Cubic CaAg5 from first principles

CaAg5 was derived from LaAg5 (F-43m; itself a constructed crystal) by replacing La by Ca.

Structure relaxed by r2SCAN in our DFT code. Relaxed separately: PBEsol (our DFT code).

Computing times, on virtual CPUs of a shared AMD EPYC server
Method | k-points | One run
r2SCAN (our DFT code) | 8×8×8 | 37 s on 1 CPU
PBEsol (our DFT code) | 8×8×8 | 24 s on 1 CPU
SCAN (GPAW) | 8×8×8 | not given
mBEEF (VASP) | 8×8×8 | not given
HSE06 (our DFT code) | 7×7×7 | 46 s on 6 CPUs
HISS+SOC (our DFT code) | 7×7×7 | 2.4 min on 16 CPUs
One run is the wall time to compute the 6-atom cell from scratch, at fixed geometry with those k-points, plus any analysis of its bands, orbitals and charges, which differs between methods.

The plasma energy is the unscreened one, from the bands' slopes on the Fermi surface, which was sampled on a fine grid of its own, and not on the k-mesh. It is not the plasmon's energy, which is shifted by transitions between bands. Among metals that have been measured, Drude fits to optical data mostly come within 10% of such values for simple and noble metals. They are up to about 40% lower for transition metals and their compounds, and lower still for strongly correlated ones. The resistivity is only the part that phonons cause in a perfect, ordered crystal, by the Boltzmann equation with harmonic phonons and no thermal expansion. In tests, half of 74 compounds measured 1.1 to 2 times r2SCAN's value, or 1.2 to 2.1 times PBEsol's, in part from their defects. A quarter measured more, carbides often several times as much, and a few about a third less than was computed.

{"space_group": "F-43m (No. 216)", "abc_angstrom": [7.817, 7.817, 7.817], "angles": [90, 90, 90], "sites": [["Ag", "4c", 0.25, 0.25, 0.25], ["Ag", "16e", 0.1246, 0.1246, 0.6246], ["Ca", "4a", 0, 0, 0]]}

Property | Method and value
Formation energy (eV/atom) | r2SCAN gives −0.153, PBEsol gives −0.159
Volume per atom (Å³) | r2SCAN gives 19.90, PBEsol gives 19.24
Resistivity from phonons at 300 K (mean over directions), in μΩ cm | r2SCAN gives 12.6, PBEsol gives 12.4
Drude plasma energy (mean over directions), in eV | r2SCAN gives 5.90, PBEsol gives 5.47

It has no band gap in r2SCAN, and the states at the Fermi level are mainly Ag s and Ag p. It has none in HSE06 or HISS+SOC either.

At 0 K, r2SCAN finds no imaginary vibration in a supercell of 48 atoms.